Relaxed structures: Co(0001) on SrO-ended SrTiO3(001) (cubic perovskite structure)

The metal film is strained to fit the substrate, and the learned potential PET-MAD placed it. DFT then relaxed the substrate's upper half and the film's two nearest planes, with the rest of the film rigid.

The substrate's slab alone (45 O, 15 Sr and 15 Ti atoms), relaxed in r2SCAN+rVV10:
75
Lattice="3.8971 7.7941 0 -7.7941 3.8971 0 0 0 29.1478" pbc="T T F"
O -0.046 1.911 5.501
O -5.888 3.857 5.5
O -1.991 3.857 5.5
O 1.906 3.857 5.5
O -3.943 5.808 5.501
O -0.046 5.808 5.501
O -1.991 7.754 5.5
O 1.906 7.754 5.5
O -3.943 9.705 5.501
O -0.046 9.705 5.501
Ti -1.901 1.997 5.595
Ti -5.798 5.894 5.595
Ti -1.901 5.894 5.595
Ti 1.996 5.894 5.595
Ti -1.901 9.791 5.595
Sr -7.781 3.912 7.338
Sr -3.884 3.912 7.338
Sr 0.014 3.912 7.338
Sr -3.884 7.809 7.338
Sr 0.014 7.809 7.338
O -1.96 1.939 7.431
O -5.857 5.836 7.431
O -1.96 5.836 7.431
O 1.937 5.836 7.431
O -1.96 9.733 7.431
O -3.897 1.949 9.406
Ti -1.949 1.949 9.406
O 0 1.949 9.406
O -5.846 3.897 9.406
O -1.949 3.897 9.406
O 1.949 3.897 9.406
Ti -5.846 5.846 9.406
O -3.897 5.846 9.406
Ti -1.949 5.846 9.406
O 0 5.846 9.406
Ti 1.949 5.846 9.406
O -1.949 7.794 9.406
O 1.949 7.794 9.406
O -3.897 9.743 9.406
Ti -1.949 9.743 9.406
O -1.95 1.948 11.322
Sr -3.898 3.896 11.27
Sr -0.001 3.896 11.27
O -5.847 5.845 11.322
O -1.95 5.845 11.322
O 1.948 5.845 11.322
Sr -3.898 7.793 11.27
Sr -0.001 7.793 11.27
Sr 3.896 7.793 11.27
O -1.95 9.742 11.322
O -3.898 1.948 13.283
Ti -1.949 1.948 13.334
O -0.001 1.948 13.283
O -5.846 3.897 13.283
O -1.949 3.897 13.283
O 1.948 3.897 13.283
Ti -5.846 5.845 13.334
O -3.898 5.845 13.283
Ti -1.949 5.845 13.334
O -0.001 5.845 13.283
Ti 1.948 5.845 13.334
O -1.949 7.794 13.283
O 1.948 7.794 13.283
O -3.898 9.742 13.283
Ti -1.949 9.742 13.334
Sr -3.898 3.896 15.027
Sr -0.001 3.896 15.028
Sr -3.898 7.793 15.027
Sr -0.001 7.793 15.028
Sr 3.896 7.793 15.028
O -1.949 1.948 15.232
O -5.846 5.846 15.232
O -1.949 5.846 15.232
O 1.948 5.846 15.232
O -1.949 9.743 15.232

The strained film alone (60 Co atoms), relaxed in r2SCAN+rVV10:
60
Lattice="3.8971 7.7941 0 -7.7941 3.8971 0 0 0 29.1478" pbc="T T F"
Co -0.045 2.081 17.503
Co -2.383 2.601 17.503
Co -4.721 3.121 17.503
Co -7.059 3.64 17.503
Co 1.514 3.9 17.503
Co -0.824 4.42 17.503
Co -3.162 4.939 17.503
Co -5.501 5.459 17.503
Co 0.735 6.238 17.503
Co -1.604 6.758 17.503
Co -3.942 7.277 17.503
Co 2.293 8.057 17.503
Co -0.045 8.576 17.503
Co -2.383 9.096 17.503
Co -4.721 9.616 17.503
Co -0.277 0.705 19.452
Co -1.056 3.043 19.452
Co -3.395 3.562 19.452
Co -5.733 4.082 19.452
Co 0.502 4.861 19.452
Co -1.836 5.381 19.452
Co -4.174 5.901 19.452
Co -6.512 6.42 19.452
Co 2.061 6.68 19.452
Co -0.277 7.2 19.452
Co -2.615 7.719 19.452
Co -4.954 8.239 19.452
Co 1.282 9.018 19.452
Co -1.056 9.538 19.452
Co -3.395 10.057 19.452
Co -0.048 2.078 21.519
Co -2.386 2.598 21.519
Co -4.725 3.117 21.519
Co -7.063 3.637 21.519
Co 1.511 3.897 21.519
Co -0.827 4.416 21.519
Co -3.166 4.936 21.519
Co -5.504 5.455 21.519
Co 0.731 6.235 21.519
Co -1.607 6.755 21.519
Co -3.945 7.274 21.519
Co 2.29 8.054 21.519
Co -0.048 8.573 21.519
Co -2.386 9.093 21.519
Co -4.725 9.612 21.519
Co -0.308 0.692 23.522
Co 1.251 2.511 23.522
Co -1.087 3.031 23.522
Co -3.426 3.55 23.522
Co -5.764 4.07 23.522
Co 0.472 4.849 23.522
Co -1.867 5.369 23.522
Co -4.205 5.888 23.522
Co 2.03 6.668 23.522
Co -0.308 7.188 23.522
Co -2.646 7.707 23.522
Co -4.984 8.227 23.522
Co 1.251 9.006 23.522
Co -1.087 9.526 23.522
Co -3.425 10.045 23.522
